Relaxed point defects in CsSr2Nb3O10 (P4/mmm)

Each is one defect in a periodic cell, named by the atoms that it adds and removes. Nearby atoms may have rearranged, and its site needn't be the most stable one. Unless it was free, the lattice is the bulk crystal's, which may come from another functional.

One O vacancy (Cs8Nb24O79Sr16, net moment 0.5 μB), relaxed in r2SCAN:
127
Lattice="7.8875 7.8875 0 -7.8875 7.8875 0 0 15.7751 15.4124" pbc="T T T"
Cs 0.001 7.888 0.031
Cs 3.943 7.888 0.031
Cs 0.001 11.831 0.031
Cs 3.943 11.831 0.031
O 1.972 9.859 1.518
O 1.972 5.785 1.635
O -1.972 5.916 1.58
O -5.916 9.859 1.599
O -2.103 9.859 1.635
O 6.047 9.859 1.635
O -1.972 13.803 1.58
O 1.972 13.934 1.635
Nb -1.972 5.916 3.341
Nb -5.916 9.859 3.348
Nb 1.972 9.859 3.277
Nb -1.972 13.803 3.341
Nb 1.972 5.895 3.394
Nb -1.993 9.859 3.394
Nb 5.937 9.859 3.394
Nb 1.972 13.824 3.394
O 1.972 7.888 3.686
O 0 9.859 3.686
O 3.944 9.859 3.686
O 1.972 11.831 3.686
O -0.003 5.912 3.763
O -1.975 7.885 3.763
O -1.975 11.834 3.763
O 5.919 11.834 3.763
O -3.941 13.8 3.763
O -0.003 13.806 3.763
O 3.946 13.806 3.763
O -1.969 15.772 3.763
O -3.998 9.859 3.947
O -5.916 11.777 3.947
O 1.972 15.829 3.947
O 0.054 17.747 3.947
Sr 0.017 7.904 5.454
Sr 0.017 11.814 5.454
Sr 3.927 11.814 5.454
Sr -3.852 11.923 5.536
Sr -0.092 15.683 5.536
Sr 4.036 15.683 5.536
Sr -3.961 15.792 5.454
Sr -0.092 19.811 5.536
O -1.834 9.859 5.734
O 1.972 13.666 5.734
O -5.916 13.941 5.734
O -2.109 17.747 5.734
O 1.972 9.859 5.802
O -1.972 13.803 5.754
O 5.916 13.803 5.754
O 1.972 15.86 7.337
O 0.085 17.747 7.337
O 3.859 17.747 7.337
O 1.972 19.634 7.337
Nb -1.971 9.859 7.676
O -1.991 11.829 7.697
Nb -5.916 13.804 7.676
O -3.946 13.784 7.697
Nb -1.972 13.803 7.712
O 0.002 13.822 7.697
Nb 1.972 13.802 7.676
O 3.942 13.822 7.697
O -1.953 15.777 7.697
O 5.896 15.777 7.697
Nb -1.973 17.747 7.676
O -1.953 19.717 7.697
Nb -1.972 21.691 7.712
O 0.002 21.671 7.697
O -0.024 9.859 7.821
O 1.972 11.855 7.821
O -5.916 15.751 7.821
Nb -5.916 17.747 7.757
O -3.92 17.747 7.821
Nb 1.972 17.747 7.807
O 1.972 14.023 9.609
O -1.753 17.747 9.609
O 1.972 17.747 9.621
O 5.696 17.747 9.609
O 1.972 21.471 9.609
O -1.972 13.803 9.667
O -5.916 17.747 9.692
O -1.972 21.691 9.667
Sr -0.011 11.842 9.904
Sr -3.933 15.764 9.904
Sr -3.933 19.729 9.904
Sr -0.011 23.652 9.904
Sr -0.044 15.731 10.001
Sr 3.987 15.731 10.001
Sr -0.044 19.763 10.001
Sr 3.987 19.763 10.001
O -3.921 17.747 11.574
O -5.916 19.741 11.574
O 1.972 23.64 11.574
O -0.023 25.634 11.574
O 0 13.802 11.659
O -1.973 15.775 11.659
O 1.972 15.796 11.72
O 0.021 17.747 11.72
O 3.923 17.747 11.72
O -1.973 19.719 11.659
O 1.972 19.698 11.72
O 5.917 19.719 11.659
O -3.944 21.689 11.659
O 0 21.692 11.659
O 3.944 21.692 11.659
O -1.971 23.663 11.659
Nb 1.972 25.634 11.978
Nb -1.971 17.747 12.073
Nb -5.916 21.692 12.073
Nb -1.972 21.691 12.08
Nb 1.972 21.69 12.073
Nb 5.916 21.691 12.08
Nb -1.973 25.634 12.073
Nb 1.972 17.747 12.188
O 1.972 25.634 13.741
O -2.021 17.747 13.83
O -5.916 21.642 13.83
O -1.972 21.691 13.839
O 1.972 21.74 13.83
O 5.916 21.691 13.839
O -1.923 25.634 13.83
O 1.972 17.747 13.942
Cs -0.016 19.735 15.407
Cs 3.96 19.735 15.407
Cs -3.928 23.647 15.407
Cs 7.872 23.647 15.407
